Relaxed structures from a DFT study of Pt on Si's site next to Sn on Si's site in Si (Fd-3m)

They can include metastable forms and reference structures, such as a clean host or a free molecule. Learned potentials proposed many of the starting structures, and made any amorphous part.

A periodic cell (PtSi214Sn, charge +2), relaxed in HSE06:
216
Lattice="16.3327 0 0 0 0 16.3327 0 -16.3327 0" pbc="T T T"
Si 6.126 -15.65 0.683
Si 11.558 -15.683 0.686
Si 3.434 -12.898 0.689
Si 8.842 -12.93 0.678
Si 14.322 -12.919 0.686
Si 0.687 -10.198 0.686
Si 6.131 -10.199 0.682
Si 11.569 -10.203 0.678
Si 3.404 -7.485 0.68
Si 8.838 -7.493 0.682
Si 14.289 -7.487 0.683
Si 0.675 -4.768 0.675
Si 6.123 -4.765 0.68
Si 11.537 -4.795 0.689
Si 3.407 -2.037 0.675
Si 8.837 -2.048 0.686
Si 0.784 -15.507 0.783
Si 14.146 -2.145 0.783
Si 4.77 -14.288 2.043
Si 10.204 -14.278 2.043
Si 2.044 -11.561 2.044
Si 7.485 -11.565 2.043
Si 12.917 -11.565 2.043
Si 4.765 -8.844 2.042
Si 10.204 -8.846 2.044
Si 15.652 -8.844 2.043
Si 2.042 -6.124 2.041
Si 7.482 -6.126 2.042
Si 12.927 -6.131 2.043
Si 4.762 -3.403 2.041
Si 10.2 -3.406 2.044
Si 7.482 -0.68 2.043
Si 15.649 -14.253 2.093
Si 15.658 -3.425 2.064
Si 2.064 -0.687 2.064
Si 12.892 -0.677 2.093
Si 8.846 -15.658 3.402
Si 14.292 -15.653 3.418
Si 3.418 -15.644 3.417
Si 0.689 -12.898 3.433
Si 6.127 -12.927 3.405
Si 11.571 -12.932 3.405
Si 3.406 -10.203 3.405
Si 8.847 -10.208 3.403
Si 14.296 -10.207 3.402
Si 0.681 -7.485 3.403
Si 6.124 -7.485 3.403
Si 11.566 -7.488 3.405
Si 3.402 -4.763 3.401
Si 8.841 -4.767 3.405
Si 14.282 -4.779 3.417
Si 11.537 -2.05 3.433
Si 0.675 -2.037 3.406
Si 6.123 -2.042 3.403
Si 2.044 -14.288 4.769
Si 7.488 -14.287 4.763
Si 12.928 -14.289 4.769
Si 4.764 -11.566 4.764
Si 10.206 -11.567 4.764
Si 15.65 -11.553 4.78
Si 2.043 -8.844 4.764
Si 7.485 -8.846 4.763
Si 12.926 -8.849 4.763
Si 4.763 -6.124 4.762
Si 10.205 -6.126 4.764
Si 15.653 -6.134 4.772
Si 2.042 -3.403 4.762
Si 7.483 -3.404 4.764
Si 12.927 -3.405 4.769
Si 4.772 -0.682 4.772
Si 10.191 -0.678 4.78
Si 15.653 -0.681 4.773
Si 0.683 -15.65 6.125
Si 6.13 -15.65 6.129
Si 11.565 -15.651 6.126
Si 3.405 -12.927 6.126
Si 8.846 -12.929 6.124
Si 14.29 -12.926 6.126
Si 0.683 -10.199 6.131
Si 6.125 -10.207 6.124
Si 11.567 -10.207 6.124
Si 3.404 -7.485 6.123
Si 8.845 -7.486 6.124
Si 14.289 -7.491 6.129
Si 0.681 -4.765 6.123
Si 6.124 -4.765 6.123
Si 11.566 -4.767 6.126
Si 3.404 -2.042 6.123
Si 8.838 -2.044 6.131
Si 14.289 -2.044 6.125
Si 4.763 -14.287 7.487
Si 10.206 -14.289 7.484
Si 15.652 -14.289 7.48
Si 2.044 -11.565 7.485
Si 7.485 -11.567 7.484
Si 12.928 -11.567 7.483
Si 15.652 -8.85 7.488
Si 4.764 -8.846 7.484
Si 10.206 -8.846 7.484
Si 2.043 -6.126 7.482
Si 7.485 -6.125 7.484
Si 12.925 -6.124 7.487
Si 4.765 -3.404 7.482
Si 10.204 -3.405 7.485
Si 15.652 -3.405 7.482
Si 2.044 -0.68 7.482
Si 7.489 -0.681 7.488
Si 12.928 -0.681 7.48
Si 3.402 -15.658 8.845
Si 14.289 -15.65 8.834
Si 8.847 -15.645 8.846
Si 0.678 -12.93 8.841
Si 6.125 -12.929 8.845
Si 11.561 -12.923 8.839
Si 3.404 -10.208 8.846
Si 8.845 -10.206 8.844
Si 14.284 -10.208 8.846
Si 0.683 -7.493 8.837
Si 6.125 -7.486 8.845
Si 11.567 -7.486 8.845
Si 3.406 -4.767 8.841
Si 8.847 -4.765 8.846
Si 14.296 -4.764 8.845
Si 0.687 -2.048 8.836
Si 6.131 -2.044 8.837
Si 11.569 -2.04 8.841
Si 2.043 -14.278 10.203
Si 7.484 -14.289 10.205
Si 12.927 -14.289 10.186
Si 4.765 -11.567 10.205
Si 10.205 -11.567 10.205
Si 15.663 -11.562 10.2
Si 2.044 -8.846 10.203
Si 7.485 -8.846 10.205
Si 12.928 -8.845 10.205
Si 4.764 -6.126 10.205
Si 10.206 -6.126 10.205
Si 15.65 -6.142 10.191
Si 2.044 -3.406 10.2
Si 7.485 -3.405 10.203
Si 12.917 -3.405 10.203
Si 4.78 -0.678 10.191
Si 10.201 -0.692 10.2
Si 15.652 -0.68 10.185
Si 0.689 -4.795 11.536
Si 3.434 -2.05 11.536
Si 0.686 -15.683 11.557
Si 6.127 -15.651 11.564
Si 11.554 -15.622 11.554
Si 3.406 -12.932 11.57
Si 8.839 -12.923 11.561
Si 14.26 -12.915 11.554
Si 0.678 -10.203 11.568
Si 6.125 -10.207 11.567
Si 11.561 -10.201 11.561
Si 3.405 -7.488 11.565
Si 8.846 -7.486 11.567
Si 14.29 -7.488 11.564
Si 6.127 -4.767 11.565
Si 11.571 -4.767 11.57
Si 8.842 -2.04 11.568
Si 14.322 -2.047 11.557
Si 4.77 -14.289 12.927
Si 10.187 -14.288 12.927
Si 15.681 -14.247 12.885
Si 2.043 -11.565 12.916
Si 7.484 -11.567 12.927
Si 12.927 -11.548 12.927
Si 4.763 -8.849 12.925
Si 10.206 -8.845 12.927
Si 15.652 -8.842 12.927
Si 2.044 -6.131 12.926
Si 7.488 -6.124 12.925
Si 12.928 -6.131 12.927
Si 15.649 -3.455 12.891
Si 4.77 -3.405 12.926
Si 10.204 -3.405 12.916
Si 2.094 -0.677 12.891
Si 7.481 -0.681 12.927
Si 12.886 -0.709 12.885
Si 0.784 -2.145 14.146
Pt 14.163 -15.525 14.163
Si 3.418 -15.653 14.291
Si 8.835 -15.65 14.288
Si 0.686 -12.919 14.321
Si 6.127 -12.926 14.289
Si 11.554 -12.915 14.26
Si 3.402 -10.207 14.296
Si 8.847 -10.208 14.283
Si 14.289 -10.196 14.288
Si 0.683 -7.487 14.288
Si 6.13 -7.491 14.288
Si 11.565 -7.488 14.289
Si 3.418 -4.779 14.282
Si 8.846 -4.764 14.296
Si 14.292 -4.78 14.291
Si 6.126 -2.044 14.288
Si 11.558 -2.048 14.321
Si 2.094 -14.253 15.648
Si 4.78 -11.553 15.649
Si 10.191 -6.142 15.649
Si 12.892 -3.455 15.648
Si 7.481 -14.289 15.652
Si 12.886 -14.247 15.68
Si 10.201 -11.562 15.663
Si 15.652 -11.546 15.651
Si 7.489 -8.85 15.652
Si 2.044 -8.844 15.651
Si 12.928 -8.842 15.652
Si 4.772 -6.134 15.653
Si 15.653 -6.134 15.652
Si 2.064 -3.425 15.658
Si 7.482 -3.405 15.651
Si 4.773 -0.681 15.652
Si 10.185 -0.68 15.651
Sn 15.666 -0.694 15.665

A periodic cell (PtSi214Sn, charge +1, net moment 1 μB), relaxed in HSE06:
216
Lattice="16.3327 0 0 0 0 16.3327 0 -16.3327 0" pbc="T T T"
Si 6.124 -15.651 0.682
Si 3.428 -12.903 0.681
Si 8.835 -12.927 0.685
Si 14.287 -12.943 0.678
Si 0.673 -10.219 0.673
Si 6.126 -10.197 0.681
Si 11.565 -10.206 0.681
Si 3.394 -7.488 0.676
Si 8.836 -7.492 0.683
Si 14.287 -7.49 0.679
Si 0.67 -4.759 0.669
Si 6.117 -4.768 0.679
Si 11.538 -4.792 0.686
Si 8.831 -2.052 0.688
Si 3.401 -2.036 0.671
Si 11.494 -15.678 0.75
Si 0.764 -15.514 0.763
Si 14.15 -2.122 0.769
Si 4.765 -14.288 2.04
Si 2.04 -11.566 2.039
Si 7.479 -11.562 2.044
Si 12.917 -11.571 2.042
Si 15.648 -8.853 2.035
Si 4.758 -8.842 2.04
Si 10.203 -8.846 2.044
Si 2.034 -6.121 2.034
Si 7.48 -6.126 2.043
Si 12.925 -6.131 2.041
Si 4.757 -3.403 2.038
Si 10.198 -3.408 2.046
Si 7.478 -0.682 2.046
Si 10.164 -14.278 2.082
Si 15.641 -14.254 2.084
Si 15.647 -3.414 2.054
Si 2.052 -0.681 2.052
Si 12.88 -0.682 2.1
Si 8.822 -15.658 3.426
Si 14.287 -15.655 3.415
Si 3.411 -15.646 3.411
Si 0.682 -12.903 3.427
Si 6.122 -12.927 3.404
Si 11.563 -12.929 3.412
Si 3.4 -10.204 3.4
Si 8.844 -10.207 3.405
Si 14.289 -10.208 3.401
Si 0.676 -7.488 3.394
Si 6.121 -7.486 3.403
Si 11.564 -7.487 3.406
Si 3.398 -4.765 3.397
Si 8.839 -4.768 3.407
Si 14.282 -4.776 3.412
Si 11.534 -2.055 3.44
Si 0.672 -2.036 3.4
Si 6.119 -2.044 3.402
Si 2.041 -14.288 4.765
Si 7.475 -14.285 4.774
Si 12.926 -14.289 4.77
Si 4.761 -11.564 4.76
Si 10.205 -11.564 4.77
Si 15.648 -11.553 4.776
Si 2.04 -8.842 4.758
Si 7.483 -8.845 4.764
Si 12.925 -8.846 4.764
Si 4.761 -6.123 4.761
Si 10.205 -6.125 4.767
Si 15.65 -6.134 4.764
Si 2.038 -3.403 4.756
Si 7.482 -3.403 4.766
Si 12.925 -3.41 4.773
Si 4.769 -0.681 4.769
Si 10.188 -0.68 4.785
Si 15.65 -0.681 4.77
Si 0.682 -15.651 6.123
Si 6.131 -15.653 6.13
Si 11.565 -15.652 6.129
Si 3.405 -12.927 6.121
Si 8.845 -12.929 6.128
Si 14.289 -12.926 6.126
Si 0.682 -10.197 6.125
Si 6.124 -10.208 6.124
Si 11.567 -10.204 6.128
Si 3.403 -7.486 6.12
Si 8.845 -7.486 6.126
Si 14.288 -7.487 6.129
Si 0.68 -4.768 6.117
Si 6.124 -4.766 6.123
Si 11.566 -4.769 6.133
Si 3.403 -2.044 6.118
Si 8.839 -2.046 6.137
Si 14.289 -2.046 6.126
Si 4.774 -14.285 7.475
Si 10.208 -14.289 7.487
Si 15.654 -14.288 7.48
Si 2.045 -11.562 7.478
Si 7.487 -11.565 7.487
Si 12.929 -11.566 7.485
Si 4.765 -8.845 7.483
Si 10.208 -8.843 7.489
Si 15.652 -8.847 7.484
Si 2.043 -6.126 7.479
Si 7.486 -6.124 7.486
Si 12.928 -6.124 7.495
Si 4.766 -3.403 7.481
Si 10.208 -3.404 7.492
Si 15.653 -3.409 7.479
Si 2.046 -0.682 7.477
Si 7.494 -0.68 7.493
Si 12.93 -0.681 7.483
Si 3.427 -15.658 8.821
Si 14.294 -15.651 8.837
Si 0.686 -12.927 8.834
Si 6.128 -12.929 8.845
Si 11.567 -12.925 8.842
Si 3.406 -10.207 8.844
Si 8.849 -10.206 8.848
Si 14.29 -10.206 8.843
Si 0.683 -7.492 8.836
Si 6.127 -7.486 8.845
Si 3.407 -4.767 8.839
Si 0.688 -2.052 8.831
Si 6.137 -2.046 8.839
Si 11.573 -2.038 8.85
Si 8.856 -15.647 8.855
Si 11.571 -7.487 8.854
Si 8.851 -4.767 8.85
Si 14.295 -4.759 8.852
Si 2.083 -14.278 10.164
Si 7.487 -14.289 10.207
Si 12.934 -14.287 10.192
Si 4.771 -11.564 10.204
Si 10.209 -11.57 10.208
Si 15.663 -11.562 10.195
Si 12.93 -8.853 10.212
Si 2.045 -8.846 10.202
Si 7.49 -8.843 10.207
Si 4.767 -6.125 10.204
Si 10.213 -6.122 10.213
Si 15.651 -6.142 10.192
Si 2.046 -3.408 10.197
Si 7.493 -3.404 10.207
Si 12.931 -3.389 10.217
Si 4.786 -0.68 10.188
Si 10.217 -0.683 10.217
Si 15.663 -0.682 10.182
Si 0.751 -15.678 11.493
Si 0.687 -4.792 11.538
Si 3.44 -2.055 11.534
Si 6.129 -15.652 11.565
Si 11.576 -15.621 11.576
Si 3.412 -12.929 11.562
Si 8.843 -12.925 11.566
Si 14.291 -12.931 11.551
Si 0.682 -10.206 11.564
Si 6.129 -10.204 11.567
Si 11.573 -10.22 11.573
Si 3.406 -7.487 11.564
Si 8.855 -7.487 11.57
Si 14.291 -7.49 11.567
Si 6.134 -4.769 11.566
Si 11.576 -4.757 11.575
Si 8.85 -2.038 11.573
Si 14.317 -2.019 11.577
Si 15.742 -14.308 12.812
Si 4.77 -14.289 12.925
Si 10.193 -14.287 12.934
Si 2.043 -11.57 12.916
Si 7.486 -11.566 12.928
Si 12.936 -11.583 12.936
Si 10.213 -8.853 12.929
Si 15.651 -8.85 12.928
Si 4.765 -8.846 12.925
Si 2.042 -6.131 12.925
Si 7.495 -6.124 12.928
Si 12.931 -6.128 12.93
Si 4.774 -3.41 12.924
Si 10.218 -3.39 12.93
Si 15.652 -3.444 12.888
Si 2.1 -0.682 12.879
Si 7.484 -0.681 12.93
Si 12.947 -0.648 12.947
Pt 14.167 -15.393 14.165
Si 0.77 -2.121 14.15
Si 3.416 -15.655 14.287
Si 8.837 -15.652 14.293
Si 0.679 -12.942 14.287
Si 6.126 -12.926 14.289
Si 11.552 -12.931 14.29
Si 3.402 -10.208 14.288
Si 8.844 -10.206 14.289
Si 14.289 -10.211 14.288
Si 0.679 -7.49 14.287
Si 6.129 -7.487 14.288
Si 11.568 -7.49 14.29
Si 3.412 -4.776 14.282
Si 8.853 -4.759 14.295
Si 14.292 -4.768 14.292
Si 6.126 -2.046 14.288
Si 11.577 -2.019 14.317
Si 2.085 -14.254 15.641
Si 4.777 -11.553 15.647
Si 15.641 -11.584 15.641
Si 2.035 -8.853 15.648
Si 4.765 -6.134 15.65
Si 15.649 -6.132 15.649
Si 2.055 -3.414 15.646
Si 4.771 -0.681 15.649
Sn 15.616 -0.653 15.616
Si 7.48 -14.288 15.654
Si 12.813 -14.309 15.74
Si 10.196 -11.563 15.663
Si 12.928 -8.85 15.65
Si 7.485 -8.847 15.652
Si 10.193 -6.142 15.65
Si 7.479 -3.409 15.652
Si 12.888 -3.444 15.652
Si 10.182 -0.683 15.663

A periodic cell (PtSi214Sn, charge -1, net moment 1 μB), relaxed in HSE06:
216
Lattice="16.3327 0 0 0 0 16.3327 0 -16.3327 0" pbc="T T T"
Si 6.124 -15.651 0.68
Si 0.747 -15.518 0.747
Si 3.426 -12.904 0.676
Si 8.839 -12.926 0.689
Si 14.245 -12.941 0.694
Si 0.661 -10.236 0.66
Si 6.127 -10.195 0.682
Si 11.567 -10.211 0.687
Si 3.387 -7.485 0.673
Si 8.837 -7.491 0.683
Si 14.287 -7.491 0.676
Si 6.112 -4.766 0.677
Si 11.544 -4.787 0.679
Si 0.663 -4.746 0.663
Si 14.16 -2.082 0.733
Si 3.39 -2.029 0.666
Si 8.838 -2.047 0.679
Si 11.47 -15.654 0.773
Si 4.766 -14.285 2.039
Si 2.037 -11.566 2.037
Si 7.48 -11.561 2.043
Si 15.649 -8.858 2.031
Si 4.755 -8.839 2.038
Si 10.205 -8.847 2.043
Si 2.028 -6.112 2.027
Si 7.477 -6.124 2.04
Si 12.924 -6.13 2.038
Si 4.749 -3.397 2.032
Si 10.199 -3.407 2.044
Si 15.629 -3.392 2.034
Si 2.043 -0.664 2.043
Si 7.48 -0.682 2.044
Si 10.147 -14.283 2.104
Si 15.638 -14.243 2.077
Si 12.929 -11.557 2.062
Si 12.869 -0.68 2.091
Si 8.808 -15.654 3.44
Si 14.285 -15.653 3.406
Si 3.408 -15.645 3.407
Si 0.677 -12.904 3.426
Si 6.123 -12.926 3.405
Si 11.561 -12.925 3.414
Si 3.397 -10.203 3.397
Si 8.847 -10.208 3.407
Si 14.285 -10.194 3.416
Si 0.674 -7.485 3.387
Si 6.12 -7.485 3.402
Si 11.565 -7.486 3.406
Si 3.394 -4.762 3.393
Si 8.838 -4.766 3.404
Si 14.284 -4.766 3.401
Si 11.537 -2.053 3.439
Si 0.667 -2.029 3.389
Si 6.115 -2.042 3.397
Si 2.032 -3.397 4.748
Si 2.04 -14.285 4.766
Si 7.47 -14.285 4.783
Si 12.926 -14.29 4.769
Si 4.759 -11.563 4.759
Si 10.207 -11.565 4.775
Si 15.648 -11.55 4.779
Si 2.038 -8.839 4.755
Si 7.483 -8.846 4.764
Si 12.926 -8.839 4.774
Si 4.759 -6.121 4.758
Si 10.203 -6.125 4.765
Si 15.647 -6.129 4.756
Si 7.479 -3.401 4.762
Si 12.923 -3.411 4.774
Si 4.766 -0.677 4.765
Si 10.187 -0.681 4.786
Si 15.646 -0.678 4.766
Si 0.68 -15.651 6.124
Si 6.128 -15.654 6.128
Si 11.568 -15.654 6.131
Si 3.406 -12.926 6.123
Si 8.849 -12.931 6.133
Si 14.291 -12.928 6.129
Si 0.683 -10.194 6.126
Si 6.125 -10.209 6.125
Si 11.571 -10.206 6.134
Si 3.402 -7.485 6.119
Si 8.846 -7.488 6.128
Si 14.289 -7.482 6.128
Si 0.678 -4.766 6.111
Si 6.122 -4.765 6.122
Si 11.566 -4.773 6.134
Si 3.398 -2.042 6.114
Si 8.838 -2.048 6.136
Si 14.288 -2.046 6.126
Si 4.783 -14.285 7.469
Si 10.212 -14.291 7.494
Si 15.654 -14.29 7.487
Si 2.044 -11.561 7.48
Si 7.49 -11.567 7.49
Si 12.931 -11.57 7.493
Si 4.765 -8.846 7.483
Si 10.209 -8.846 7.493
Si 15.651 -8.844 7.484
Si 2.041 -6.124 7.477
Si 7.486 -6.124 7.486
Si 12.929 -6.132 7.493
Si 4.763 -3.401 7.478
Si 10.208 -3.405 7.492
Si 15.653 -3.411 7.479
Si 2.045 -0.682 7.479
Si 7.49 -0.679 7.49
Si 12.931 -0.682 7.49
Si 3.44 -15.654 8.808
Si 14.296 -15.655 8.85
Si 0.69 -12.926 8.839
Si 6.134 -12.931 8.848
Si 3.408 -10.208 8.846
Si 14.299 -10.209 8.847
Si 0.684 -7.49 8.837
Si 6.128 -7.488 8.846
Si 3.404 -4.766 8.838
Si 14.29 -4.769 8.844
Si 0.68 -2.047 8.837
Si 6.136 -2.048 8.838
Si 8.853 -15.656 8.853
Si 11.58 -12.938 8.858
Si 8.855 -10.212 8.854
Si 11.574 -7.495 8.859
Si 8.852 -4.77 8.851
Si 11.571 -2.044 8.852
Si 2.104 -14.283 10.147
Si 7.495 -14.291 10.212
Si 12.942 -14.297 10.222
Si 4.776 -11.565 10.207
Si 10.216 -11.578 10.215
Si 15.656 -11.572 10.207
Si 12.932 -8.864 10.219
Si 2.044 -8.847 10.204
Si 7.494 -8.846 10.209
Si 4.766 -6.125 10.203
Si 10.216 -6.127 10.215
Si 15.65 -6.142 10.193
Si 2.044 -3.407 10.198
Si 7.492 -3.405 10.208
Si 12.939 -3.402 10.208
Si 4.787 -0.681 10.187
Si 10.217 -0.679 10.217
Si 15.662 -0.686 10.202
Si 0.773 -15.655 11.47
Si 0.68 -4.787 11.543
Si 3.439 -2.053 11.537
Si 6.132 -15.654 11.567
Si 11.589 -15.663 11.588
Si 14.333 -12.965 11.577
Si 3.414 -12.925 11.561
Si 8.859 -12.939 11.58
Si 0.688 -10.211 11.566
Si 6.135 -10.206 11.57
Si 11.588 -10.241 11.588
Si 3.406 -7.486 11.565
Si 8.859 -7.495 11.573
Si 14.292 -7.494 11.571
Si 6.135 -4.773 11.565
Si 11.573 -4.758 11.572
Si 8.853 -2.044 11.57
Si 14.276 -2.023 11.572
Si 15.781 -14.361 12.839
Si 4.769 -14.29 12.926
Si 10.223 -14.298 12.941
Si 2.062 -11.557 12.929
Si 7.494 -11.57 12.931
Si 12.948 -11.622 12.947
Si 10.219 -8.864 12.932
Si 15.65 -8.86 12.931
Si 4.774 -8.839 12.926
Si 2.039 -6.13 12.924
Si 7.494 -6.132 12.928
Si 12.932 -6.126 12.931
Si 4.774 -3.411 12.922
Si 10.209 -3.402 12.939
Si 15.645 -3.427 12.879
Si 2.091 -0.68 12.869
Si 7.491 -0.682 12.931
Si 12.979 -0.648 12.977
Pt 14.124 -15.316 14.125
Si 0.693 -12.942 14.245
Si 0.732 -2.082 14.16
Si 3.406 -15.653 14.285
Si 8.851 -15.655 14.296
Si 11.579 -12.965 14.333
Si 6.129 -12.928 14.291
Si 3.416 -10.194 14.284
Si 8.848 -10.209 14.299
Si 14.292 -10.231 14.291
Si 0.676 -7.491 14.287
Si 6.128 -7.482 14.289
Si 11.572 -7.493 14.291
Si 3.402 -4.766 14.283
Si 8.845 -4.768 14.289
Si 14.29 -4.756 14.289
Si 6.127 -2.046 14.288
Si 11.574 -2.023 14.276
Si 2.077 -14.244 15.637
Si 15.636 -11.622 15.636
Si 4.78 -11.55 15.648
Si 2.032 -8.858 15.648
Si 12.931 -8.86 15.65
Si 4.757 -6.129 15.646
Si 10.194 -6.142 15.65
Si 15.645 -6.126 15.644
Si 2.034 -3.392 15.629
Si 12.879 -3.427 15.645
Si 4.767 -0.678 15.645
Sn 15.554 -0.553 15.555
Si 7.488 -14.29 15.653
Si 10.208 -11.573 15.656
Si 7.484 -8.844 15.651
Si 7.48 -3.411 15.652
Si 10.203 -0.686 15.661
Si 12.841 -14.36 15.783
